Relaxed structures from a DFT study of Rh substituting for Al at the coincidence interface of RhAl(110) with O-terminated α-quartz SiO2(0001)

They can include metastable forms and reference structures, such as a clean host or a free molecule. Learned potentials proposed many of the starting structures, and made any amorphous part.

A slab (Al60O72Rh62Si30, net moment 0.1 μB), relaxed in r2SCAN with the first 38 atoms held:
224
Lattice="0 8.4245 0 -14.8926 0 0 0 0 36.87" pbc="T T F"
Si -5.125 2.963 15.341
Si -7.641 7.001 15.289
Si -2.621 7.114 15.312
Si -10.2 2.523 15.372
Si -0.187 2.791 15.373
Si -12.622 6.789 15.406
O -1.437 8.027 15.895
O -3.936 3.695 16.121
O -11.61 2.44 16.175
O -14.025 6.661 16.205
O -8.972 6.839 16.205
O -6.437 7.47 16.239
O -1.427 2.673 16.416
O -6.325 2.757 16.416
O -9.073 2.814 16.507
O -14.063 3.468 16.507
O -3.625 6.866 16.564
O -11.574 7.216 16.624
Al -0.347 7.653 17.193
Al -12.498 3.417 17.413
Al -9.851 7.687 17.483
Al -3.614 3.521 17.828
Al -6.742 3.625 17.899
Al -0.682 3.595 17.859
Al -6.664 7.776 17.946
Al -9.608 3.59 18.023
Al -3.731 7.873 18.018
Rh -2.101 1.332 18.122
Al -12.581 7.77 18.12
Rh -14.122 1.272 18.214
Rh -8.294 1.284 18.189
Rh -11.154 1.368 18.217
Rh -5.258 1.433 18.183
Rh -11.219 5.459 18.215
Rh -14.065 5.607 18.196
Rh -8.239 5.644 18.19
Rh -5.18 5.597 18.221
Rh -2.212 5.625 18.195
O -2.758 1.035 6.498
O -8.437 1.501 6.646
O -6.129 5.414 6.632
O -11.154 5.582 6.606
O -4.11 1.055 6.684
O -13.623 1.514 6.815
O -1.949 4.702 6.779
O -10.154 6.41 7.566
O -5.228 6.356 7.584
O -12.613 2.353 7.749
O -7.536 2.225 7.771
Si -8.526 0.998 8.181
Si -3.432 1.278 8.245
Si -11.075 5.219 8.18
Si -6.107 5.151 8.227
Si -2.048 4.263 8.332
Si -13.467 1.124 8.382
O -2.782 2.785 8.406
O -10.401 3.882 8.716
O -7.963 8.016 8.658
O -12.764 8.185 8.821
O -2.749 8.321 8.807
O -5.372 3.909 8.885
O -9.788 1.352 9.119
O -0.626 3.973 9.094
O -2.643 5.585 9.111
O -4.757 1.386 9.222
O -7.346 5.526 9.183
O -12.265 5.624 9.189
O -14.658 1.446 9.415
Si -10.301 2.715 9.815
Si -7.879 6.906 9.822
Si -2.876 7.041 9.807
Si -12.751 6.987 9.907
Si -5.295 2.706 9.958
Si -0.334 2.789 10.139
O -11.739 2.402 10.496
O -9.328 6.581 10.476
O -14.214 6.784 10.52
O -4.345 6.966 10.496
O -6.758 2.419 10.595
O -1.681 2.394 10.929
O -9.272 3.176 10.969
O -1.809 7.322 11.013
O -6.888 7.452 10.975
O -4.261 3.16 11.123
O -11.75 7.338 11.13
O -14.118 3.274 11.209
Si -5.422 7.315 11.645
Si -12.656 2.884 11.742
Si -7.83 2.985 11.665
Si -10.259 7.103 11.69
Si -0.361 7.159 11.69
Si -2.863 2.931 11.886
O -9.69 0.086 12.223
O -7.355 4.411 12.238
O -5.078 0.29 12.392
O -12.023 4.199 12.416
O -14.75 0.049 12.515
O -2.446 4.347 12.542
O -12.725 1.697 12.839
O -0.383 5.969 12.781
O -5.463 6.132 12.752
O -7.979 1.952 12.901
O -10.267 6.045 12.926
O -3.005 1.81 13.031
Si -8.834 0.704 13.441
Si -6.4 4.995 13.406
Si -13.699 0.651 13.589
Si -4.081 0.746 13.585
Si -11.13 4.847 13.581
Si -1.36 4.96 13.558
O -5.506 3.806 14.016
O -0.426 3.775 14.144
O -3.325 7.839 14.069
O -7.843 8.045 14.074
O -10.204 3.737 14.289
O -12.768 7.931 14.273
O -9.879 1.15 14.603
O -7.311 5.573 14.606
O -12.121 5.423 14.739
O -14.468 1.421 14.796
O -4.811 1.446 14.836
O -2.077 5.683 14.799
Al -0.718 1.442 20.142
Al -6.705 1.46 20.13
Al -3.684 1.47 20.081
Rh -2.199 3.541 20.117
Rh -14.126 3.568 20.134
Al -6.681 5.68 20.124
Al -0.728 5.672 20.115
Al -9.661 1.45 20.168
Al -12.639 1.462 20.167
Rh -11.143 3.545 20.184
Rh -8.149 3.574 20.156
Rh -5.183 3.569 20.157
Al -12.633 5.65 20.191
Al -9.667 5.676 20.161
Al -3.69 5.667 20.151
Rh -14.135 7.743 20.19
Rh -11.119 7.766 20.183
Rh -8.162 7.778 20.18
Rh -5.185 7.796 20.16
Rh -2.22 7.799 20.17
Al -12.638 3.562 22.227
Al -9.663 3.569 22.224
Al -6.658 3.573 22.224
Al -3.693 3.566 22.209
Al -0.712 3.565 22.197
Al -12.636 7.776 22.219
Al -9.636 7.779 22.237
Al -6.685 7.786 22.214
Al -3.685 7.79 22.214
Al -0.728 7.777 22.228
Rh -14.124 1.458 22.256
Rh -11.144 1.46 22.284
Rh -8.165 1.481 22.267
Rh -5.182 1.466 22.253
Rh -2.209 1.48 22.261
Rh -14.13 5.672 22.274
Rh -11.142 5.676 22.28
Rh -8.159 5.671 22.269
Rh -5.183 5.69 22.262
Rh -2.206 5.666 22.251
Rh -14.126 3.571 24.332
Rh -8.168 3.578 24.342
Rh -5.186 3.58 24.34
Rh -2.203 3.579 24.336
Rh -14.124 7.789 24.334
Rh -11.131 7.787 24.337
Rh -8.16 7.793 24.344
Rh -5.195 7.791 24.34
Rh -2.208 7.788 24.333
Al -12.641 1.472 24.368
Al -9.654 1.474 24.366
Al -6.671 1.475 24.351
Al -3.69 1.478 24.36
Al -0.718 1.468 24.366
Rh -11.144 3.577 24.354
Al -12.642 5.676 24.368
Al -9.651 5.678 24.364
Al -6.675 5.681 24.356
Al -3.687 5.675 24.362
Al -0.717 5.68 24.371
Rh -14.109 1.461 26.424
Rh -11.133 1.477 26.428
Rh -8.165 1.473 26.419
Rh -5.201 1.504 26.429
Rh -2.208 1.48 26.425
Rh -14.108 5.688 26.425
Rh -11.133 5.677 26.428
Rh -8.166 5.684 26.421
Rh -5.2 5.652 26.429
Rh -2.207 5.674 26.426
Al -12.581 7.788 26.404
Al -3.742 7.79 26.407
Al -12.645 3.576 26.482
Al -9.654 3.577 26.488
Al -6.708 3.578 26.468
Al -3.689 3.577 26.479
Al -0.702 3.575 26.473
Al -9.645 7.79 26.48
Al -6.683 7.791 26.476
Al -0.709 7.789 26.509
Rh -13.947 7.789 28.398
Rh -5.214 7.789 28.446
Rh -2.338 7.787 28.401
Rh -14.149 3.575 28.455
Rh -11.146 3.576 28.482
Rh -8.166 3.577 28.488
Rh -2.229 3.575 28.523
Rh -11.117 7.787 28.46
Rh -8.162 7.79 28.479
Al -3.645 1.439 28.559
Al -12.703 1.512 28.643
Al -9.661 1.465 28.625
Al -6.687 1.46 28.641
Rh -5.212 3.577 28.552
Al -12.703 5.64 28.645
Al -9.661 5.689 28.628
Al -6.688 5.695 28.642
Al -3.644 5.714 28.56
Rh -0.685 1.392 28.821
Rh -0.683 5.762 28.821
Al -0.696 7.788 30.234
Al -3.692 3.58 30.376

A slab (Al60O72Rh62Si30, net moment 0.1 μB), relaxed in r2SCAN with the first 38 atoms held:
224
Lattice="0 8.4245 0 -14.8926 0 0 0 0 36.87" pbc="T T F"
Si -5.125 2.963 15.341
Si -7.641 7.001 15.289
Si -2.621 7.114 15.312
Si -10.2 2.523 15.372
Si -0.187 2.791 15.373
Si -12.622 6.789 15.406
O -1.437 8.027 15.895
O -3.936 3.695 16.121
O -11.61 2.44 16.175
O -14.025 6.661 16.205
O -8.972 6.839 16.205
O -6.437 7.47 16.239
O -1.427 2.673 16.416
O -6.325 2.757 16.416
O -9.073 2.814 16.507
O -14.063 3.468 16.507
O -3.625 6.866 16.564
O -11.574 7.216 16.624
Al -0.347 7.653 17.193
Al -12.498 3.417 17.413
Al -9.851 7.687 17.483
Al -3.614 3.521 17.828
Al -6.742 3.625 17.899
Al -0.682 3.595 17.859
Al -6.664 7.776 17.946
Al -9.608 3.59 18.023
Al -3.731 7.873 18.018
Rh -2.101 1.332 18.122
Al -12.581 7.77 18.12
Rh -14.122 1.272 18.214
Rh -8.294 1.284 18.189
Rh -11.154 1.368 18.217
Rh -5.258 1.433 18.183
Rh -11.219 5.459 18.215
Rh -14.065 5.607 18.196
Rh -8.239 5.644 18.19
Rh -5.18 5.597 18.221
Rh -2.212 5.625 18.195
O -2.748 1.036 6.499
O -8.44 1.499 6.646
O -6.136 5.408 6.629
O -11.155 5.581 6.606
O -4.1 1.055 6.682
O -13.624 1.512 6.816
O -1.944 4.703 6.779
O -10.154 6.409 7.566
O -5.233 6.354 7.576
O -12.614 2.352 7.749
O -7.538 2.224 7.77
Si -8.527 0.996 8.181
Si -3.429 1.279 8.245
Si -6.109 5.149 8.224
Si -11.076 5.218 8.18
Si -2.045 4.264 8.331
Si -13.468 1.122 8.382
O -2.779 2.786 8.406
O -10.401 3.88 8.715
O -7.962 8.015 8.658
O -12.765 8.183 8.82
O -2.747 8.321 8.808
O -5.371 3.909 8.884
O -9.788 1.35 9.12
O -0.624 3.973 9.095
O -2.641 5.585 9.11
O -4.755 1.387 9.22
O -7.345 5.526 9.183
O -12.264 5.623 9.19
O -14.659 1.445 9.415
Si -10.3 2.714 9.816
Si -7.878 6.905 9.822
Si -2.874 7.041 9.808
Si -12.751 6.985 9.907
Si -5.293 2.706 9.957
Si -0.334 2.789 10.14
O -11.738 2.402 10.497
O -9.326 6.581 10.476
O -14.213 6.781 10.522
O -4.343 6.965 10.496
O -6.757 2.419 10.594
O -1.681 2.393 10.93
O -9.271 3.176 10.969
O -1.808 7.322 11.014
O -6.886 7.452 10.974
O -4.26 3.161 11.122
O -11.749 7.338 11.129
O -14.118 3.273 11.21
Si -5.421 7.315 11.645
Si -12.656 2.884 11.743
Si -7.829 2.985 11.664
Si -10.259 7.104 11.69
Si -0.36 7.159 11.691
Si -2.863 2.932 11.886
O -9.689 0.086 12.223
O -7.354 4.411 12.237
O -5.076 0.29 12.391
O -12.023 4.199 12.415
O -14.748 0.05 12.514
O -2.445 4.348 12.541
O -12.723 1.698 12.841
O -0.383 5.971 12.784
O -5.463 6.132 12.752
O -7.978 1.952 12.901
O -10.267 6.045 12.927
O -3.006 1.812 13.032
Si -8.833 0.705 13.44
Si -6.4 4.995 13.406
Si -13.698 0.651 13.589
Si -4.081 0.747 13.585
Si -11.129 4.848 13.581
Si -1.36 4.96 13.559
O -5.506 3.807 14.017
O -0.426 3.776 14.144
O -3.324 7.84 14.069
O -7.842 8.046 14.074
O -10.203 3.737 14.289
O -12.767 7.931 14.273
O -9.878 1.15 14.603
O -7.311 5.573 14.606
O -12.121 5.423 14.739
O -14.468 1.421 14.796
O -4.812 1.446 14.836
O -2.078 5.683 14.8
Al -0.718 1.443 20.144
Al -6.705 1.459 20.133
Al -3.685 1.471 20.083
Rh -2.2 3.541 20.119
Rh -14.128 3.567 20.134
Al -6.681 5.681 20.123
Al -3.69 5.667 20.149
Al -0.729 5.673 20.113
Al -9.66 1.449 20.169
Al -12.638 1.462 20.166
Rh -11.143 3.545 20.184
Rh -8.147 3.574 20.156
Rh -5.183 3.569 20.157
Al -12.633 5.65 20.188
Al -9.666 5.677 20.158
Rh -14.137 7.744 20.19
Rh -11.119 7.767 20.182
Rh -8.161 7.779 20.181
Rh -5.185 7.797 20.161
Rh -2.221 7.801 20.172
Al -12.638 3.561 22.225
Al -9.661 3.567 22.222
Al -6.658 3.572 22.226
Al -3.694 3.567 22.211
Al -0.713 3.566 22.198
Al -12.635 7.776 22.218
Al -9.637 7.78 22.241
Al -6.682 7.788 22.22
Al -3.688 7.792 22.216
Al -0.729 7.778 22.23
Rh -14.122 1.458 22.259
Rh -11.145 1.46 22.284
Rh -8.163 1.481 22.268
Rh -5.182 1.466 22.26
Rh -2.211 1.481 22.266
Rh -14.132 5.672 22.269
Rh -11.14 5.676 22.271
Rh -8.158 5.672 22.264
Rh -5.184 5.691 22.259
Rh -2.207 5.667 22.25
Rh -14.123 3.577 24.334
Rh -11.144 3.578 24.343
Rh -8.166 3.577 24.337
Rh -5.184 3.583 24.343
Rh -2.205 3.583 24.343
Al -12.635 5.678 24.348
Rh -14.124 7.785 24.335
Rh -11.14 7.783 24.339
Rh -8.157 7.793 24.34
Rh -2.214 7.787 24.339
Al -12.638 1.468 24.381
Al -9.659 1.47 24.367
Al -6.666 1.474 24.366
Al -3.697 1.477 24.373
Al -0.712 1.469 24.353
Al -9.647 5.679 24.358
Al -6.678 5.682 24.35
Al -3.694 5.678 24.351
Al -0.722 5.68 24.36
Rh -5.187 7.788 24.352
Rh -14.129 1.453 26.434
Rh -11.134 1.47 26.437
Rh -8.175 1.467 26.421
Rh -2.183 1.477 26.422
Rh -14.109 5.694 26.407
Rh -11.148 5.677 26.401
Rh -8.156 5.686 26.403
Rh -5.196 5.657 26.429
Rh -2.216 5.676 26.417
Rh -5.19 1.504 26.451
Al -12.639 3.571 26.474
Al -9.652 3.563 26.482
Al -6.706 3.576 26.469
Al -3.695 3.573 26.487
Al -0.69 3.563 26.471
Al -12.612 7.791 26.452
Al -9.657 7.798 26.477
Al -6.677 7.793 26.482
Al -3.722 7.797 26.458
Al -0.711 7.803 26.476
Rh -14.121 3.648 28.468
Rh -11.145 3.621 28.459
Rh -8.164 3.665 28.473
Rh -2.214 3.674 28.524
Rh -14.1 7.711 28.48
Rh -11.147 7.731 28.457
Rh -8.173 7.703 28.463
Rh -2.209 7.69 28.472
Rh -5.201 7.818 28.472
Al -3.558 1.406 28.555
Al -12.642 1.469 28.634
Rh -5.197 3.535 28.565
Al -12.613 5.67 28.648
Al -9.678 5.679 28.579
Al -3.75 5.74 28.569
Al -0.681 5.67 28.608
Rh -9.645 1.469 28.695
Al -6.842 1.466 28.655
Al -6.66 5.688 28.651
Rh -0.691 1.498 28.834
Al -0.717 8.138 30.348
Al -3.672 3.573 30.374

A slab (Al60O72Rh62Si30, net moment 1.3 μB), relaxed in r2SCAN with the first 38 atoms held:
224
Lattice="0 8.4245 0 -14.8926 0 0 0 0 36.87" pbc="T T F"
Si -5.125 2.963 15.341
Si -7.641 7.001 15.289
Si -2.621 7.114 15.312
Si -10.2 2.523 15.372
Si -0.187 2.791 15.373
Si -12.622 6.789 15.406
O -1.437 8.027 15.895
O -3.936 3.695 16.121
O -11.61 2.44 16.175
O -14.025 6.661 16.205
O -8.972 6.839 16.205
O -6.437 7.47 16.239
O -1.427 2.673 16.416
O -6.325 2.757 16.416
O -9.073 2.814 16.507
O -14.063 3.468 16.507
O -3.625 6.866 16.564
O -11.574 7.216 16.624
Al -0.347 7.653 17.193
Al -12.498 3.417 17.413
Al -9.851 7.687 17.483
Al -3.614 3.521 17.828
Al -6.742 3.625 17.899
Al -0.682 3.595 17.859
Al -6.664 7.776 17.946
Al -9.608 3.59 18.023
Al -3.731 7.873 18.018
Rh -2.101 1.332 18.122
Al -12.581 7.77 18.12
Rh -14.122 1.272 18.214
Rh -8.294 1.284 18.189
Rh -11.154 1.368 18.217
Rh -5.258 1.433 18.183
Rh -11.219 5.459 18.215
Rh -14.065 5.607 18.196
Rh -8.239 5.644 18.19
Rh -5.18 5.597 18.221
Rh -2.212 5.625 18.195
O -2.748 1.033 6.499
O -8.439 1.5 6.645
O -6.136 5.407 6.627
O -11.153 5.582 6.607
O -4.101 1.059 6.681
O -13.623 1.513 6.816
O -1.944 4.703 6.779
O -10.154 6.41 7.567
O -5.234 6.353 7.574
O -12.613 2.353 7.749
O -7.537 2.225 7.77
Si -8.527 0.997 8.18
Si -3.429 1.28 8.245
Si -6.11 5.149 8.223
Si -11.075 5.219 8.18
Si -2.044 4.264 8.332
Si -13.467 1.124 8.382
O -2.779 2.787 8.406
O -10.401 3.881 8.716
O -7.963 8.016 8.658
O -12.765 8.185 8.821
O -2.748 8.322 8.807
O -5.372 3.909 8.884
O -9.789 1.352 9.118
O -0.624 3.974 9.096
O -2.641 5.586 9.11
O -4.755 1.387 9.22
O -7.347 5.526 9.181
O -12.265 5.624 9.19
O -14.658 1.446 9.415
Si -10.3 2.715 9.815
Si -7.879 6.906 9.822
Si -2.874 7.042 9.807
Si -12.751 6.986 9.907
Si -5.294 2.706 9.957
Si -0.334 2.79 10.14
O -11.738 2.402 10.496
O -9.327 6.581 10.476
O -14.214 6.783 10.521
O -4.344 6.966 10.496
O -6.757 2.419 10.594
O -1.681 2.394 10.93
O -9.271 3.175 10.969
O -1.808 7.323 11.014
O -6.887 7.451 10.974
O -4.26 3.161 11.122
O -11.75 7.338 11.13
O -14.118 3.273 11.211
Si -5.421 7.315 11.644
Si -12.656 2.884 11.743
Si -7.829 2.985 11.664
Si -10.259 7.104 11.69
Si -0.361 7.159 11.69
Si -2.863 2.931 11.886
O -9.689 0.086 12.223
O -7.355 4.411 12.237
O -5.077 0.289 12.391
O -12.022 4.199 12.416
O -14.749 0.049 12.515
O -2.446 4.347 12.542
O -12.723 1.697 12.84
O -0.383 5.97 12.782
O -5.463 6.131 12.751
O -7.978 1.952 12.901
O -10.267 6.045 12.926
O -3.006 1.811 13.03
Si -8.834 0.704 13.44
Si -6.4 4.995 13.406
Si -13.698 0.651 13.589
Si -4.081 0.746 13.584
Si -11.129 4.848 13.581
Si -1.36 4.96 13.558
O -5.506 3.806 14.017
O -0.426 3.776 14.144
O -3.324 7.839 14.069
O -7.843 8.046 14.074
O -10.203 3.737 14.289
O -12.767 7.931 14.273
O -9.878 1.15 14.602
O -7.311 5.573 14.606
O -12.121 5.423 14.739
O -14.468 1.421 14.796
O -4.811 1.446 14.835
O -2.077 5.683 14.8
Al -0.719 1.443 20.142
Al -6.707 1.46 20.133
Al -3.685 1.471 20.082
Rh -2.2 3.541 20.119
Rh -14.128 3.569 20.133
Al -6.683 5.682 20.123
Al -3.69 5.668 20.149
Al -0.73 5.673 20.113
Al -9.659 1.45 20.169
Al -12.638 1.463 20.165
Rh -11.141 3.546 20.185
Rh -8.148 3.574 20.157
Rh -5.184 3.569 20.158
Al -12.632 5.651 20.188
Al -9.665 5.677 20.159
Rh -14.136 7.743 20.188
Rh -11.118 7.768 20.182
Rh -8.161 7.779 20.183
Rh -5.186 7.798 20.161
Rh -2.221 7.801 20.172
Al -12.638 3.562 22.224
Al -9.662 3.569 22.226
Al -6.659 3.572 22.226
Al -3.693 3.567 22.212
Al -0.713 3.566 22.198
Al -12.635 7.776 22.217
Al -9.637 7.781 22.244
Al -6.683 7.788 22.221
Al -3.688 7.792 22.216
Al -0.729 7.777 22.229
Rh -14.124 1.457 22.252
Rh -11.143 1.461 22.283
Rh -8.166 1.482 22.274
Rh -5.181 1.466 22.257
Rh -2.209 1.481 22.267
Rh -14.131 5.672 22.266
Rh -11.14 5.678 22.274
Rh -8.157 5.672 22.269
Rh -5.185 5.691 22.259
Rh -2.208 5.667 22.251
Rh -14.121 3.575 24.327
Rh -11.144 3.58 24.349
Rh -8.166 3.579 24.346
Rh -5.186 3.58 24.34
Rh -2.205 3.586 24.347
Al -3.698 5.678 24.35
Rh -14.124 7.782 24.325
Rh -11.137 7.786 24.343
Rh -8.159 7.793 24.35
Rh -2.214 7.783 24.343
Al -12.638 1.468 24.363
Al -9.663 1.473 24.377
Al -6.672 1.474 24.356
Al -3.689 1.477 24.366
Al -0.714 1.468 24.354
Al -12.637 5.678 24.356
Al -9.647 5.681 24.356
Al -6.676 5.683 24.355
Al -0.717 5.679 24.356
Rh -5.19 7.792 24.351
Rh -14.111 1.446 26.405
Rh -11.149 1.47 26.44
Rh -8.167 1.472 26.425
Rh -5.195 1.502 26.431
Rh -2.195 1.477 26.427
Rh -14.117 5.687 26.396
Rh -11.129 5.681 26.406
Rh -8.164 5.687 26.421
Rh -5.195 5.656 26.422
Rh -2.212 5.674 26.423
Al -12.645 3.558 26.49
Al -9.653 3.576 26.481
Al -6.705 3.579 26.471
Al -3.692 3.573 26.485
Al -0.682 3.555 26.483
Al -12.615 7.797 26.455
Al -9.657 7.79 26.479
Al -6.678 7.791 26.483
Al -3.718 7.795 26.456
Al -0.71 7.803 26.482
Rh -11.138 3.608 28.457
Rh -8.161 3.573 28.487
Rh -2.214 3.614 28.538
Rh -14.118 3.737 28.493
Rh -14.095 7.626 28.481
Rh -2.209 7.746 28.483
Rh -11.152 7.761 28.46
Rh -8.172 7.797 28.477
Rh -5.203 7.797 28.462
Al -3.626 1.405 28.55
Al -9.733 1.469 28.628
Al -6.693 1.466 28.639
Rh -5.198 3.572 28.55
Al -12.562 5.676 28.603
Al -9.657 5.688 28.623
Al -6.696 5.693 28.649
Al -3.716 5.746 28.561
Al -0.75 5.674 28.62
Rh -12.747 1.487 28.724
Rh -0.54 1.512 28.782
Al -0.685 8.181 30.334
Al -3.688 3.577 30.373

A slab (Al60O72Rh62Si30, net moment 0.1 μB), relaxed in r2SCAN with the first 38 atoms held:
224
Lattice="0 8.4245 0 -14.8926 0 0 0 0 36.87" pbc="T T F"
Si -5.125 2.963 15.341
Si -7.641 7.001 15.289
Si -2.621 7.114 15.312
Si -10.2 2.523 15.372
Si -0.187 2.791 15.373
Si -12.622 6.789 15.406
O -1.437 8.027 15.895
O -3.936 3.695 16.121
O -11.61 2.44 16.175
O -14.025 6.661 16.205
O -8.972 6.839 16.205
O -6.437 7.47 16.239
O -1.427 2.673 16.416
O -6.325 2.757 16.416
O -9.073 2.814 16.507
O -14.063 3.468 16.507
O -3.625 6.866 16.564
O -11.574 7.216 16.624
Al -0.347 7.653 17.193
Al -12.498 3.417 17.413
Al -9.851 7.687 17.483
Al -3.614 3.521 17.828
Al -6.742 3.625 17.899
Al -0.682 3.595 17.859
Al -6.664 7.776 17.946
Al -9.608 3.59 18.023
Al -3.731 7.873 18.018
Rh -2.101 1.332 18.122
Al -12.581 7.77 18.12
Rh -14.122 1.272 18.214
Rh -8.294 1.284 18.189
Rh -11.154 1.368 18.217
Rh -5.258 1.433 18.183
Rh -11.219 5.459 18.215
Rh -14.065 5.607 18.196
Rh -8.239 5.644 18.19
Rh -5.18 5.597 18.221
Rh -2.212 5.625 18.195
O -2.748 1.037 6.5
O -8.439 1.5 6.646
O -6.136 5.407 6.628
O -11.154 5.582 6.607
O -4.101 1.057 6.682
O -13.622 1.514 6.816
O -1.945 4.701 6.778
O -10.154 6.41 7.567
O -5.234 6.354 7.574
O -7.537 2.225 7.77
O -12.613 2.354 7.75
Si -8.527 0.998 8.181
Si -3.43 1.28 8.245
Si -6.11 5.149 8.223
Si -11.075 5.219 8.181
Si -2.045 4.264 8.332
Si -13.467 1.124 8.383
O -2.78 2.787 8.407
O -10.401 3.882 8.716
O -7.963 8.016 8.658
O -12.765 8.185 8.821
O -2.748 8.322 8.808
O -5.372 3.91 8.884
O -9.788 1.352 9.119
O -0.625 3.974 9.096
O -2.641 5.586 9.11
O -4.756 1.388 9.22
O -7.347 5.526 9.182
O -12.265 5.624 9.19
O -14.658 1.446 9.415
Si -10.3 2.715 9.816
Si -7.879 6.906 9.822
Si -2.874 7.042 9.807
Si -12.751 6.987 9.907
Si -5.294 2.707 9.957
Si -0.334 2.79 10.14
O -11.739 2.402 10.497
O -9.327 6.582 10.476
O -14.214 6.783 10.521
O -4.344 6.966 10.496
O -6.758 2.419 10.594
O -1.681 2.394 10.93
O -9.271 3.176 10.969
O -1.809 7.323 11.014
O -6.887 7.451 10.974
O -4.261 3.161 11.122
O -11.75 7.338 11.13
O -14.118 3.273 11.211
Si -5.421 7.315 11.644
Si -12.656 2.884 11.743
Si -7.829 2.985 11.665
Si -10.259 7.104 11.69
Si -0.361 7.159 11.691
Si -2.863 2.931 11.886
O -9.689 0.086 12.223
O -7.355 4.411 12.238
O -5.077 0.289 12.392
O -12.023 4.199 12.416
O -14.749 0.049 12.515
O -2.446 4.347 12.542
O -12.723 1.698 12.84
O -0.383 5.97 12.783
O -5.463 6.132 12.752
O -7.978 1.952 12.901
O -10.267 6.045 12.927
O -3.006 1.811 13.031
Si -8.834 0.704 13.44
Si -6.4 4.995 13.406
Si -13.698 0.651 13.59
Si -4.081 0.746 13.585
Si -11.129 4.848 13.581
Si -1.36 4.96 13.559
O -5.506 3.806 14.017
O -0.426 3.775 14.144
O -3.324 7.839 14.069
O -7.843 8.046 14.074
O -10.203 3.737 14.289
O -12.767 7.931 14.273
O -9.878 1.15 14.603
O -7.311 5.573 14.606
O -12.121 5.423 14.739
O -14.468 1.421 14.797
O -4.812 1.446 14.836
O -2.077 5.683 14.8
Al -0.719 1.443 20.142
Al -6.704 1.459 20.131
Al -3.685 1.47 20.081
Rh -2.2 3.541 20.119
Rh -14.127 3.568 20.134
Al -6.682 5.681 20.123
Al -0.729 5.673 20.114
Al -9.659 1.449 20.167
Al -12.64 1.462 20.166
Rh -11.142 3.545 20.184
Rh -8.148 3.574 20.157
Rh -5.184 3.569 20.158
Al -12.633 5.65 20.19
Al -9.665 5.676 20.16
Al -3.69 5.667 20.15
Rh -14.136 7.743 20.19
Rh -11.119 7.767 20.182
Rh -8.161 7.778 20.183
Rh -5.185 7.796 20.16
Rh -2.22 7.8 20.172
Al -12.641 3.562 22.226
Al -9.659 3.569 22.224
Al -6.657 3.572 22.228
Al -3.694 3.567 22.213
Al -0.714 3.567 22.201
Rh -2.207 5.665 22.249
Al -12.637 7.775 22.219
Al -9.638 7.777 22.242
Al -6.681 7.785 22.219
Al -3.686 7.789 22.216
Al -0.729 7.776 22.231
Rh -14.126 1.458 22.256
Rh -11.142 1.46 22.278
Rh -8.163 1.48 22.267
Rh -5.179 1.466 22.253
Rh -2.21 1.482 22.265
Rh -14.132 5.672 22.271
Rh -11.141 5.676 22.274
Rh -8.157 5.671 22.269
Rh -5.185 5.688 22.26
Al -12.628 1.467 24.348
Al -6.669 1.472 24.347
Rh -14.128 3.574 24.336
Rh -11.141 3.58 24.346
Rh -8.163 3.576 24.346
Rh -5.182 3.576 24.347
Rh -14.124 7.787 24.334
Rh -11.138 7.782 24.343
Rh -8.161 7.792 24.345
Rh -5.189 7.79 24.341
Rh -2.211 7.781 24.335
Al -9.657 1.471 24.362
Al -3.685 1.472 24.369
Al -0.728 1.467 24.357
Rh -2.207 3.588 24.353
Al -12.64 5.68 24.354
Al -9.647 5.679 24.358
Al -6.674 5.68 24.358
Al -3.695 5.68 24.353
Al -0.72 5.681 24.367
Rh -14.104 1.455 26.385
Rh -11.14 1.469 26.416
Rh -8.163 1.468 26.41
Rh -5.195 1.473 26.419
Rh -2.194 1.452 26.436
Rh -14.11 5.699 26.406
Rh -11.137 5.68 26.416
Rh -8.169 5.683 26.418
Rh -5.19 5.677 26.414
Rh -2.214 5.705 26.427
Al -12.634 3.579 26.458
Al -9.656 3.573 26.48
Al -6.684 3.579 26.48
Al -3.684 3.577 26.5
Al -0.732 3.556 26.505
Al -12.618 7.786 26.455
Al -9.656 7.788 26.479
Al -6.682 7.783 26.48
Al -3.714 7.79 26.466
Al -0.725 7.81 26.517
Rh -14.099 3.673 28.436
Rh -11.156 3.557 28.467
Rh -8.181 3.572 28.474
Rh -5.218 3.585 28.481
Rh -2.231 3.637 28.506
Rh -14.099 7.685 28.503
Rh -2.267 7.734 28.532
Rh -11.151 7.796 28.468
Rh -8.18 7.787 28.473
Rh -5.213 7.761 28.468
Al -12.746 1.469 28.626
Al -9.663 1.471 28.614
Al -6.706 1.467 28.615
Al -3.763 1.474 28.564
Al -12.59 5.673 28.648
Al -9.672 5.673 28.627
Al -6.699 5.674 28.631
Al -3.719 5.666 28.642
Al -0.747 5.666 28.608
Rh -0.573 1.518 28.75
Al -0.707 8.136 30.408
Rh -2.382 1.419 30.464
